Relaxed structures from a DFT study of interstitial H in amorphous In-Ga-Zn oxide (In:Ga:Zn = 2:3:1)

They can include metastable forms and reference structures, such as a clean host or a free molecule. Learned potentials proposed many of the starting structures, and made any amorphous part.

A periodic cell (Ga36HIn24O102Zn12, charge +1), relaxed in r2SCAN:
175
Lattice="12.9499 0 0 0 12.9499 0 0 0 12.9499" pbc="T T T"
O 11.75 9.656 0.016
O 7.877 6.343 0.076
In 11.607 3.175 0.209
O 0.265 6.932 0.183
Ga 0.341 12.86 0.312
O 0.277 1.855 0.539
Zn 10.007 10.419 0.456
O 6.314 8.779 0.615
O 4.998 0.732 0.724
Zn 9.523 5.596 0.777
O 6.743 11.379 0.956
In 6.509 5.16 1.232
O 1.504 11.563 1.161
O 10.072 2.029 1.46
O 3.083 5.519 1.453
O 9.486 12.024 1.535
In 3.017 0.157 1.597
O 2.638 2.452 1.578
Ga 8.316 2.508 1.579
In 12.204 8.355 1.595
O 5.453 3.361 1.695
O 12.102 12.559 1.743
O 12.475 4.275 1.831
In 1.07 5.71 1.888
O 10.379 6.865 1.883
O 1.923 8.448 1.892
Ga 7.763 12.482 1.947
In 3.919 7.702 2.116
Ga 6.609 9.83 2.136
O 8.239 4.279 2.189
O 10.172 9.562 2.24
Ga 10.84 0.72 2.497
O 7.402 1.195 2.516
Zn 5.492 1.427 2.628
In 0.761 2.451 2.635
O 5.619 6.471 2.56
In 3.683 3.933 2.784
O 4.926 9.554 2.83
O 7.7 8.445 3.035
O 0.017 6.941 3.125
Ga 9.502 8.063 3.057
In 0.542 11.624 3.098
O 1.623 0.543 3.247
O 12.819 9.591 3.242
O 4.283 12.558 3.174
Zn 11.425 5.807 3.32
Ga 9.575 11.034 3.287
O 7.613 11.198 3.388
O 11.985 1.847 3.516
O 1.626 4.168 3.656
Ga 1.577 8.718 3.78
Ga 4.073 10.83 3.837
Ga 6.683 7.137 3.888
O 10.19 12.676 3.96
O 4.385 2.17 4.067
Ga 8.449 4.243 4.082
O 3.111 7.673 4.098
O 2.257 10.588 4.185
O 9.221 2.473 4.382
Zn 3.134 0.744 4.536
O 10.237 4.881 4.524
O 8.057 6.075 4.504
O 10.606 7.539 4.495
O 4.434 4.788 4.62
O 9.922 10.065 4.801
In 11.164 3.004 4.98
O 7.034 3.453 5.081
In 11.823 9.254 5.139
O 12.552 11.554 5.17
Zn 6.894 11.688 5.21
Ga 5.216 3.28 5.312
O 5.806 7.688 5.379
O 5.002 11.093 5.404
Ga 1.342 4.436 5.478
In 3.967 6.542 5.62
Ga 9.544 6.523 5.644
O 0.835 8.785 5.648
Ga 11.041 12.612 5.609
Ga 8.071 1.982 5.737
O 6.972 0.543 5.89
O 12.469 4.37 5.984
O 1.924 6.072 6.11
O 2.303 0.268 6.16
O 11.325 1.353 6.246
In 1.371 11.354 6.303
O 2.24 3.203 6.433
O 8.749 8.063 6.535
Ga 9.423 9.985 6.574
O 7.58 10.335 6.562
Ga 6.883 8.431 6.686
Ga 1.098 7.497 6.925
O 10.078 11.795 6.966
O 5.233 2.741 7.069
Ga 4.403 10.745 7.086
Ga 1.914 1.673 7.32
O 9.968 5.88 7.345
O 11.161 9.423 7.257
O 8.87 2.497 7.363
O 2.718 10.278 7.42
Zn 5.868 0.861 7.503
Ga 11.876 5.211 7.564
O 4.433 5.957 7.614
O 12.377 7.01 7.581
O 5.483 9.321 7.692
H 1.347 4.171 7.852
In 10.912 1.922 8.181
Ga 4.988 4.217 8.194
O 6.993 7.243 8.195
O 0.502 11.74 8.216
O 5.216 12.062 8.152
Zn 6.757 10.812 8.299
O 0.318 1.809 8.369
O 2.096 7.799 8.438
O 0.88 4.777 8.471
Ga 8.801 6.97 8.469
In 11.486 11.213 8.475
O 2.945 1.128 8.797
O 11.349 3.904 8.797
Ga 7.803 2.74 8.877
Ga 11.61 8.068 8.956
O 7.115 1.021 9.066
O 3.436 3.922 9.117
In 2.653 5.886 9.117
In 5.15 7.777 9.101
O 6.559 4.097 9.167
O 11.138 0.233 9.3
O 9.743 8.443 9.268
In 2.083 9.76 9.444
O 12.659 9.47 9.619
O 8.08 10.991 9.597
In 1.069 0.239 9.711
Zn 0.225 3.364 9.787
Zn 4.3 12.718 9.891
O 8.687 5.927 10.026
O 9.114 2.959 10.135
O 4.014 9.181 10.128
Ga 3.241 2.46 10.169
O 2.564 11.751 10.245
O 4.575 6.136 10.28
O 11.697 6.646 10.271
Ga 7.506 12.654 10.309
Ga 9.217 9.801 10.426
In 10.359 4.787 10.504
O 10.708 10.92 10.633
In 6.726 5.655 10.689
O 4.719 1.578 10.799
O 1.423 2.168 10.806
O 6.532 7.901 10.987
O 5.924 12.07 11.04
O 1.859 6.079 11.063
Ga 10.794 12.884 11.07
O 8.884 0.183 11.403
O 12.416 4.316 11.441
Ga 12.496 10.212 11.398
Ga 0.069 6.092 11.456
O 1.377 9.684 11.619
O 12.667 12.24 11.575
O 10.914 1.651 11.815
Ga 9.085 2.075 11.752
In 4.885 9.093 11.986
O 3.296 3.469 12.052
In 3.621 5.586 12.185
O 8.897 9.335 12.165
Zn 2.423 11.305 12.186
O 5.699 4.749 12.292
O 9.882 4.21 12.512
Ga 7.618 8.071 12.497
O 2.253 0.433 12.595
In 5.32 2.572 12.553
Ga 1.971 2.289 12.666
O 7.587 2.404 12.81
Ga 5.461 12.108 12.798
O 3.702 7.631 12.902
Zn 1.811 8.306 12.883
O 4.149 10.84 12.896

A periodic cell (Ga36HIn24O102Zn12, charge +1), relaxed in HSE06:
175
Lattice="12.9499 0 0 0 12.9499 0 0 0 12.9499" pbc="T T T"
O 11.758 9.64 0.008
O 7.889 6.357 0.137
In 11.629 3.15 0.17
O 0.266 6.925 0.185
Ga 0.336 12.839 0.311
O 0.287 1.809 0.507
Zn 10.006 10.397 0.451
O 6.33 8.801 0.601
O 4.992 0.732 0.718
Zn 9.544 5.616 0.801
O 6.724 11.392 0.978
In 6.513 5.159 1.235
O 1.504 11.566 1.159
O 10.081 2.019 1.449
O 3.067 5.512 1.463
O 9.476 12.014 1.529
In 3.008 0.159 1.594
O 2.637 2.434 1.573
Ga 8.334 2.508 1.58
In 12.209 8.352 1.593
O 5.433 3.377 1.682
O 12.58 4.193 1.738
O 12.108 12.546 1.755
In 1.054 5.683 1.867
O 10.399 6.89 1.918
O 1.933 8.457 1.902
Ga 7.765 12.482 1.952
In 3.906 7.686 2.132
Ga 6.598 9.833 2.133
O 8.229 4.269 2.201
O 10.175 9.572 2.242
Ga 10.86 0.726 2.494
O 7.403 1.198 2.501
O 5.627 6.482 2.55
Zn 5.492 1.443 2.603
In 0.759 2.444 2.605
In 3.665 3.925 2.78
O 4.92 9.549 2.828
O 7.698 8.456 3.042
O 0.042 6.931 3.109
Ga 9.5 8.092 3.069
In 0.554 11.608 3.091
O 1.609 0.537 3.232
O 12.816 9.582 3.243
O 4.255 12.544 3.164
Ga 9.578 11.048 3.278
Zn 11.415 5.931 3.447
O 7.618 11.207 3.392
O 11.986 1.87 3.502
O 1.622 4.138 3.667
Ga 1.574 8.706 3.788
Ga 4.06 10.82 3.834
Ga 6.682 7.144 3.884
O 10.207 12.68 3.949
O 4.392 2.17 4.057
Ga 8.451 4.252 4.086
O 3.117 7.673 4.109
O 2.247 10.581 4.193
O 9.224 2.491 4.4
Zn 3.124 0.743 4.513
O 10.234 4.891 4.539
O 8.055 6.082 4.503
O 10.592 7.561 4.523
O 4.427 4.781 4.608
O 9.929 10.071 4.788
In 11.168 3.013 4.964
O 7.042 3.463 5.093
In 11.831 9.29 5.15
O 12.565 11.556 5.173
Zn 6.883 11.696 5.212
Ga 5.226 3.281 5.295
O 5.808 7.668 5.385
O 4.985 11.091 5.403
Ga 1.332 4.438 5.476
In 3.964 6.525 5.614
O 0.815 8.747 5.638
Ga 11.05 12.62 5.597
Ga 9.51 6.545 5.665
Ga 8.079 1.997 5.753
O 6.985 0.555 5.892
O 12.456 4.381 5.983
O 2.287 0.297 6.15
O 1.921 6.072 6.1
O 11.328 1.365 6.228
In 1.368 11.396 6.322
O 2.201 3.233 6.483
O 8.732 8.082 6.528
Ga 9.418 9.993 6.555
O 7.575 10.339 6.562
Ga 6.872 8.434 6.686
Ga 1.089 7.482 6.929
O 10.086 11.798 6.942
O 5.222 2.751 7.052
Ga 4.396 10.739 7.086
Ga 1.906 1.684 7.327
O 11.149 9.441 7.251
O 8.878 2.492 7.381
O 9.951 5.902 7.355
O 2.702 10.305 7.431
Zn 5.878 0.866 7.498
Ga 11.859 5.212 7.566
O 4.429 5.957 7.608
O 12.373 7.004 7.609
O 5.471 9.316 7.693
H 1.353 4.182 7.84
O 5.213 12.06 8.143
In 10.938 1.92 8.16
Ga 4.983 4.219 8.18
O 6.999 7.264 8.205
O 0.471 11.779 8.206
Zn 6.751 10.811 8.293
O 0.312 1.797 8.385
O 2.093 7.789 8.438
O 0.887 4.775 8.471
Ga 8.797 6.97 8.497
In 11.475 11.22 8.463
O 2.943 1.134 8.793
O 11.33 3.903 8.79
Ga 7.809 2.743 8.887
Ga 11.618 8.059 8.988
O 7.115 1.027 9.069
O 3.448 3.928 9.127
O 6.558 4.103 9.145
In 2.653 5.882 9.126
In 5.157 7.768 9.104
O 11.084 0.233 9.274
O 9.753 8.436 9.275
In 2.104 9.734 9.456
O 12.667 9.47 9.618
O 8.063 10.981 9.606
In 1.099 0.233 9.703
Zn 0.237 3.361 9.78
Zn 4.309 12.719 9.894
O 8.677 5.923 10.044
O 4.022 9.15 10.139
Ga 3.249 2.463 10.168
O 9.076 2.994 10.173
O 2.565 11.735 10.225
O 4.57 6.134 10.278
O 11.693 6.644 10.298
Ga 7.506 12.654 10.303
Ga 9.221 9.804 10.419
In 10.354 4.783 10.515
O 10.711 10.92 10.613
In 6.711 5.636 10.675
O 4.722 1.592 10.803
O 1.444 2.153 10.799
O 6.524 7.863 11.004
O 5.929 12.096 11.048
Ga 10.793 12.884 11.047
O 1.864 6.068 11.07
O 8.885 0.178 11.391
O 12.424 4.304 11.415
Ga 12.505 10.21 11.393
Ga 0.073 6.076 11.462
O 1.384 9.676 11.617
O 12.661 12.229 11.572
O 10.901 1.646 11.8
Ga 9.075 2.056 11.751
In 4.885 9.061 11.997
O 3.297 3.467 12.063
O 8.898 9.321 12.149
In 3.623 5.575 12.188
Zn 2.433 11.301 12.177
O 5.708 4.754 12.293
O 9.934 4.244 12.532
Ga 7.622 8.058 12.497
O 2.279 0.411 12.588
In 5.316 2.575 12.556
Ga 1.983 2.262 12.658
O 7.596 2.409 12.818
Ga 5.457 12.104 12.801
O 3.709 7.609 12.918
Zn 1.816 8.296 12.892
O 4.163 10.823 12.863

A periodic cell (Ga36HIn24O102Zn12, charge +1), relaxed in r2SCAN:
175
Lattice="12.9499 0 0 0 12.9499 0 0 0 12.9499" pbc="T T T"
In 11.673 3.121 0.129
O 7.915 6.347 0.119
O 0.234 6.913 0.156
Zn 9.948 10.359 0.449
Ga 0.067 12.771 0.425
O 0.324 1.687 0.49
O 6.293 8.775 0.595
O 5.137 0.761 0.797
Zn 9.578 5.562 0.765
O 6.699 11.365 0.926
O 1.424 11.695 1.128
In 6.549 5.184 1.277
O 3.092 5.53 1.419
O 10.155 2.05 1.492
O 2.644 2.455 1.54
O 9.434 11.952 1.501
In 3.022 0.2 1.6
Ga 8.394 2.516 1.57
In 12.167 8.332 1.57
O 5.493 3.388 1.723
O 12.631 4.147 1.678
In 1.063 5.693 1.843
O 1.897 8.452 1.831
O 10.403 6.824 1.93
Ga 7.731 12.475 1.901
O 11.985 12.552 1.94
In 3.902 7.703 2.076
Ga 6.591 9.834 2.119
O 8.305 4.286 2.182
O 10.17 9.532 2.248
O 7.486 1.201 2.512
In 0.777 2.467 2.612
O 5.609 6.495 2.56
Ga 10.842 0.852 2.689
Zn 5.576 1.461 2.656
In 3.689 3.947 2.755
O 4.904 9.545 2.808
O 7.68 8.453 3.017
O 0.055 6.941 3.127
Ga 9.471 8.04 3.052
In 0.55 11.645 3.141
O 12.802 9.585 3.224
O 4.254 12.544 3.17
O 1.628 0.577 3.268
Ga 9.568 11.068 3.25
O 7.58 11.205 3.362
Zn 11.439 5.948 3.531
O 12.047 1.913 3.646
O 1.649 4.22 3.598
Ga 1.525 8.669 3.706
Ga 4.051 10.818 3.815
Ga 6.676 7.151 3.89
O 4.429 2.175 4.042
O 10.1 12.731 4.02
Ga 8.501 4.272 4.08
O 3.07 7.667 4.055
O 2.23 10.547 4.143
O 9.268 2.502 4.405
Zn 3.161 0.794 4.525
O 8.083 6.105 4.467
O 10.574 7.567 4.528
O 4.446 4.828 4.582
O 10.271 4.902 4.618
O 9.922 10.15 4.792
O 7.022 3.463 4.981
In 11.191 3.033 5.13
In 11.783 9.279 5.119
O 12.515 11.574 5.168
Zn 6.853 11.701 5.168
Ga 5.203 3.32 5.292
Ga 1.449 4.415 5.444
O 5.784 7.696 5.375
O 4.96 11.081 5.391
In 3.957 6.571 5.584
Ga 8.014 1.99 5.663
Ga 9.499 6.562 5.726
O 0.815 8.822 5.655
Ga 10.995 12.623 5.657
O 6.891 0.571 5.828
O 2.495 3.037 6.023
O 12.605 4.345 5.984
O 2.266 0.089 6.081
H 1.491 0.669 6.139
O 1.94 6.072 6.112
In 1.356 11.09 6.225
O 11.24 1.354 6.373
O 8.685 8.16 6.423
Ga 9.378 10.005 6.549
O 7.539 10.4 6.539
Ga 6.861 8.438 6.689
Ga 1.069 7.492 6.909
O 10.045 11.798 7.023
O 5.279 2.815 7.064
Ga 4.418 10.707 7.086
O 11.131 9.412 7.235
O 8.717 2.511 7.331
O 9.82 5.912 7.406
O 2.75 10.205 7.423
Zn 5.817 0.857 7.471
O 12.327 6.976 7.496
O 4.404 5.97 7.594
Ga 2.338 2.515 7.72
Ga 12.233 5.104 7.673
O 5.491 9.296 7.716
O 0.51 11.658 8.1
O 5.208 12.047 8.128
O 0.64 1.974 8.229
Ga 5.01 4.293 8.198
O 6.975 7.213 8.184
In 10.598 1.928 8.272
Zn 6.76 10.835 8.271
O 2.052 7.793 8.426
In 11.498 11.197 8.462
O 0.873 4.799 8.581
Ga 8.744 6.894 8.556
O 11.339 3.846 8.743
O 3.216 1.182 8.75
Ga 7.688 2.703 8.875
O 3.337 3.774 8.918
Ga 11.566 8.031 8.892
O 7.101 0.953 9.022
In 2.566 5.858 9.085
In 5.125 7.714 9.103
O 6.52 4.087 9.226
In 1.248 0.279 9.317
O 11.345 0.299 9.293
O 9.703 8.4 9.252
In 2.067 9.733 9.444
O 12.637 9.418 9.605
O 8.017 10.957 9.627
Zn 0.298 3.321 9.761
Zn 4.35 12.726 9.889
O 9.143 2.852 10.019
O 8.664 5.872 10.116
O 3.985 9.11 10.127
O 2.561 11.774 10.133
O 4.537 5.975 10.202
O 11.688 6.615 10.235
Ga 3.38 2.452 10.287
Ga 7.475 12.629 10.321
In 10.401 4.77 10.446
Ga 9.2 9.776 10.389
O 10.678 10.908 10.517
O 1.517 2.059 10.75
O 4.949 1.686 10.79
In 6.711 5.623 10.754
O 6.475 7.819 10.999
Ga 10.828 12.864 11.025
O 1.876 6.131 11.075
O 5.883 12.074 11.056
O 8.907 0.181 11.33
O 12.462 4.271 11.39
Ga 0.077 6.063 11.412
Ga 12.458 10.174 11.381
O 1.364 9.742 11.607
Ga 9.105 2.066 11.709
O 12.508 12.136 11.722
O 10.915 1.632 11.796
O 3.302 3.452 12.012
In 4.86 9.125 11.984
O 8.863 9.309 12.125
Zn 2.369 11.438 12.117
In 3.615 5.585 12.184
O 5.687 4.775 12.355
O 2.702 0.44 12.515
O 9.931 4.191 12.46
Ga 7.593 8.046 12.488
Ga 2.01 2.156 12.618
In 5.38 2.58 12.618
O 7.657 2.428 12.802
Zn 1.792 8.302 12.819
Ga 5.388 12.13 12.817
O 3.692 7.637 12.869
O 11.684 9.588 12.925
O 4.081 10.852 12.869

A periodic cell (Ga36HIn24O102Zn12, charge +1), relaxed in HSE06:
175
Lattice="12.9499 0 0 0 12.9499 0 0 0 12.9499" pbc="T T T"
O 7.842 6.337 0.109
O 0.297 6.97 0.148
In 11.595 3.155 0.186
Zn 9.984 10.331 0.444
Ga 0.305 12.824 0.373
O 0.277 1.815 0.5
O 6.29 8.786 0.575
O 4.98 0.757 0.67
Zn 9.485 5.56 0.773
O 6.724 11.363 0.968
In 6.483 5.15 1.228
O 1.484 11.622 1.294
O 10.049 2.001 1.432
O 3.066 5.493 1.387
O 2.622 2.429 1.535
Ga 8.286 2.483 1.545
O 9.482 11.94 1.515
In 12.194 8.362 1.61
In 2.981 0.19 1.696
O 5.454 3.36 1.668
O 12.544 4.231 1.722
In 1.058 5.713 1.824
O 12.097 12.614 1.844
O 10.361 6.822 1.885
O 1.938 8.473 1.885
Ga 7.782 12.442 1.945
In 3.911 7.699 2.096
Ga 6.578 9.818 2.115
O 8.231 4.252 2.157
O 10.208 9.51 2.25
O 7.384 1.162 2.465
O 5.604 6.475 2.544
Ga 10.845 0.797 2.567
In 0.738 2.485 2.57
Zn 5.457 1.274 2.667
In 3.694 3.914 2.717
O 4.91 9.523 2.826
Ga 9.476 8.021 3.032
O 7.689 8.45 2.989
O 4.436 12.451 2.958
O 0.003 6.926 3.068
In 0.532 11.68 3.172
O 12.843 9.598 3.264
Ga 9.616 11.031 3.26
O 1.644 0.646 3.397
Zn 11.395 5.877 3.394
O 7.65 11.183 3.388
O 11.987 1.941 3.525
O 1.643 4.212 3.547
Ga 1.612 8.767 3.755
Ga 4.104 10.874 3.816
Ga 6.683 7.152 3.86
O 4.361 2.163 4.043
Ga 8.489 4.257 4.042
O 10.197 12.691 3.967
O 3.082 7.642 4.075
O 2.284 10.599 4.196
O 9.241 2.477 4.362
O 8.086 6.099 4.417
O 10.581 7.54 4.497
O 4.404 4.766 4.582
O 10.248 4.874 4.554
O 10.015 10.139 4.801
Zn 2.76 1.304 4.879
In 11.16 3.014 5.035
O 7.069 3.482 5.04
In 11.827 9.205 5.125
Ga 5.263 3.279 5.227
O 12.607 11.619 5.18
Zn 6.912 11.697 5.191
Ga 1.37 4.449 5.353
O 5.804 7.669 5.361
O 5.053 11.02 5.375
In 3.991 6.531 5.566
O 0.844 8.777 5.649
Ga 11.043 12.608 5.625
Ga 8.086 2.002 5.709
Ga 9.481 6.565 5.68
O 6.983 0.57 5.85
O 12.541 4.35 5.948
O 2.121 2.902 6.018
O 1.96 6.015 6.11
O 2.801 12.865 6.236
O 11.256 1.358 6.283
In 1.412 11.247 6.261
O 8.672 8.171 6.36
Ga 9.414 9.978 6.536
O 7.583 10.405 6.584
Ga 6.852 8.489 6.657
Ga 1.128 7.473 6.896
O 5.255 2.766 6.997
Ga 4.385 10.785 7.046
O 10.115 11.755 6.979
H 2.861 0.366 7.108
O 11.17 9.363 7.244
O 8.84 2.494 7.356
O 9.816 5.969 7.369
O 2.731 10.211 7.434
Zn 5.904 0.86 7.466
Ga 12.229 5.075 7.649
O 4.438 5.935 7.561
O 12.435 6.917 7.587
O 5.461 9.344 7.685
Ga 1.773 2.783 7.799
Ga 5.022 4.228 8.125
O 0.477 11.745 8.099
O 5.191 12.086 8.146
In 10.853 1.944 8.226
O 6.976 7.303 8.172
Zn 6.737 10.819 8.303
O 0.168 1.97 8.446
O 0.98 4.522 8.416
O 2.115 7.739 8.417
O 2.782 1.347 8.548
Ga 8.738 6.937 8.523
In 11.493 11.179 8.47
O 11.282 3.968 8.78
Ga 7.786 2.725 8.868
O 3.386 3.814 8.924
Ga 11.59 8.044 8.891
O 7.125 1 9.065
In 2.597 5.806 9.054
In 5.106 7.749 9.055
O 6.53 4.072 9.166
O 9.72 8.42 9.241
O 11.192 0.222 9.291
In 1.119 0.301 9.406
In 2.087 9.73 9.433
O 12.684 9.436 9.596
O 8.054 10.973 9.617
Zn 0.13 3.351 9.955
Zn 4.402 12.641 9.953
O 9.124 2.952 10.089
O 8.615 5.931 10.092
O 3.991 9.138 10.113
O 2.574 11.833 10.101
Ga 3.271 2.438 10.168
O 4.52 6.058 10.202
O 11.686 6.654 10.259
Ga 7.547 12.647 10.323
Ga 9.217 9.779 10.398
In 10.325 4.829 10.48
O 10.714 10.882 10.566
O 4.729 1.541 10.724
In 6.658 5.628 10.69
O 1.471 2.094 10.77
O 1.836 5.981 11.005
O 6.459 7.832 10.987
O 5.978 12.086 11.092
Ga 10.842 12.891 11.064
O 8.941 0.196 11.38
Ga 0.06 6.122 11.442
Ga 12.475 10.205 11.387
O 12.387 4.352 11.469
O 1.389 9.772 11.6
Ga 9.11 2.097 11.722
O 12.564 12.175 11.704
O 10.939 1.695 11.751
O 3.309 3.418 11.984
In 4.857 9.066 11.968
O 8.873 9.284 12.124
Zn 2.438 11.417 12.07
In 3.587 5.572 12.154
O 5.659 4.739 12.284
In 5.328 2.548 12.54
O 9.876 4.198 12.475
Ga 7.579 8.04 12.47
O 2.268 0.372 12.645
Ga 1.985 2.213 12.632
O 7.591 2.402 12.761
O 4.126 10.835 12.787
Ga 5.436 12.099 12.84
O 3.668 7.617 12.874
Zn 1.807 8.389 12.887
O 11.738 9.583 12.938

A periodic cell (Ga36HIn24O102Zn12, charge +1), relaxed in r2SCAN:
175
Lattice="12.9499 0 0 0 12.9499 0 0 0 12.9499" pbc="T T T"
O 11.743 9.662 0.005
In 11.63 3.16 0.164
O 7.902 6.357 0.153
O 0.217 6.931 0.168
Ga 0.329 12.836 0.291
Zn 9.993 10.415 0.44
O 0.28 1.807 0.504
O 6.306 8.774 0.615
O 5.007 0.728 0.715
Zn 9.558 5.595 0.807
O 6.738 11.377 0.94
O 1.491 11.545 1.13
In 6.52 5.162 1.248
O 10.082 2.031 1.447
O 3.07 5.512 1.459
O 9.476 12.022 1.516
In 3.018 0.137 1.565
O 2.643 2.432 1.563
Ga 8.331 2.514 1.592
In 12.178 8.35 1.581
O 5.451 3.363 1.703
O 12.093 12.546 1.733
O 12.582 4.193 1.76
In 1.046 5.708 1.826
O 10.409 6.867 1.934
O 1.907 8.432 1.869
Ga 7.755 12.488 1.927
In 3.912 7.696 2.108
Ga 6.604 9.834 2.127
O 8.25 4.282 2.203
O 10.159 9.559 2.227
Ga 10.847 0.728 2.49
O 7.405 1.197 2.513
Zn 5.493 1.43 2.613
In 0.757 2.423 2.604
O 5.607 6.459 2.583
In 3.675 3.923 2.777
O 4.922 9.545 2.824
O 7.694 8.457 3.035
O 0.066 6.92 3.147
Ga 9.495 8.077 3.083
In 0.536 11.602 3.073
O 4.28 12.54 3.147
O 1.623 0.516 3.214
O 12.8 9.571 3.232
Ga 9.567 11.046 3.264
O 7.601 11.21 3.375
O 11.988 1.843 3.521
Zn 11.435 5.925 3.486
O 1.651 4.075 3.703
Ga 1.551 8.687 3.76
Ga 4.057 10.813 3.822
Ga 6.685 7.15 3.89
O 10.18 12.688 3.943
O 4.39 2.157 4.07
Ga 8.466 4.271 4.092
O 3.106 7.681 4.089
O 2.24 10.585 4.166
O 9.222 2.486 4.375
Zn 3.148 0.704 4.485
O 8.07 6.102 4.505
O 10.601 7.553 4.535
O 4.385 4.763 4.642
O 10.24 4.892 4.561
O 9.916 10.078 4.775
In 11.167 3.015 4.98
O 7.048 3.484 5.096
In 11.815 9.28 5.152
O 12.544 11.557 5.151
Zn 6.871 11.715 5.191
Ga 5.242 3.278 5.295
Ga 1.302 4.509 5.439
O 5.794 7.696 5.377
O 4.971 11.12 5.391
In 3.974 6.552 5.607
O 0.833 8.81 5.642
Ga 11.037 12.63 5.588
Ga 8.074 1.991 5.729
Ga 9.517 6.557 5.716
O 6.943 0.575 5.865
O 12.476 4.393 5.968
O 2.246 0.318 6.103
O 1.923 6.1 6.09
O 11.333 1.363 6.242
In 1.358 11.354 6.285
O 8.705 8.141 6.463
Ga 9.386 10.011 6.542
O 7.546 10.391 6.553
O 2.096 3.312 6.675
Ga 6.868 8.452 6.683
Ga 1.099 7.527 6.921
O 10.071 11.807 6.935
O 5.184 2.747 7.053
Ga 4.399 10.748 7.077
O 11.128 9.433 7.251
Ga 1.859 1.581 7.367
O 8.861 2.487 7.361
O 9.904 5.943 7.411
O 2.707 10.303 7.413
Zn 5.854 0.873 7.492
H 1.759 3.839 7.477
O 12.362 7.032 7.528
O 4.413 5.96 7.606
Ga 12.113 5.179 7.667
O 5.465 9.323 7.688
O 5.201 12.072 8.141
In 10.895 1.92 8.18
Ga 4.979 4.228 8.188
O 6.983 7.26 8.195
O 0.489 11.766 8.195
Zn 6.742 10.824 8.299
O 0.293 1.757 8.394
O 2.117 7.807 8.423
O 0.867 4.795 8.487
Ga 8.767 6.947 8.537
In 11.472 11.221 8.456
O 2.943 1.101 8.801
O 11.329 3.89 8.779
Ga 7.797 2.739 8.873
Ga 11.569 8.071 8.907
O 7.098 1.025 9.056
O 3.435 3.908 9.114
O 6.555 4.102 9.146
In 2.58 5.853 9.113
In 5.106 7.75 9.073
O 11.069 0.217 9.282
O 9.711 8.449 9.266
In 2.081 9.746 9.438
O 12.63 9.472 9.589
O 8.069 11.001 9.592
Zn 0.283 3.391 9.74
In 1.049 0.212 9.768
Zn 4.29 12.704 9.889
O 9.096 2.962 10.14
O 8.662 5.932 10.102
O 4.013 9.171 10.123
Ga 3.249 2.449 10.169
O 11.682 6.648 10.233
O 2.558 11.727 10.242
O 4.553 6.113 10.267
Ga 7.489 12.661 10.3
Ga 9.196 9.804 10.424
In 10.357 4.779 10.487
O 10.69 10.92 10.643
In 6.691 5.645 10.687
O 4.728 1.574 10.797
O 1.43 2.164 10.796
O 6.519 7.871 11.002
O 5.909 12.059 11.025
O 1.854 6.126 11.088
Ga 10.758 12.873 11.057
O 8.854 0.188 11.409
O 12.417 4.314 11.411
Ga 0.05 6.092 11.421
Ga 12.476 10.192 11.372
O 12.671 12.236 11.539
O 1.358 9.658 11.596
O 10.9 1.636 11.801
Ga 9.074 2.078 11.758
O 3.298 3.465 12.048
In 4.889 9.078 11.978
In 3.618 5.581 12.18
O 8.878 9.331 12.161
Zn 2.416 11.268 12.181
O 5.698 4.756 12.309
O 9.903 4.22 12.518
Ga 7.615 8.052 12.505
O 2.274 0.414 12.563
In 5.323 2.574 12.555
Ga 1.977 2.27 12.654
O 7.588 2.422 12.823
Ga 5.453 12.1 12.785
O 3.701 7.621 12.899
Zn 1.8 8.275 12.854
O 4.147 10.827 12.892
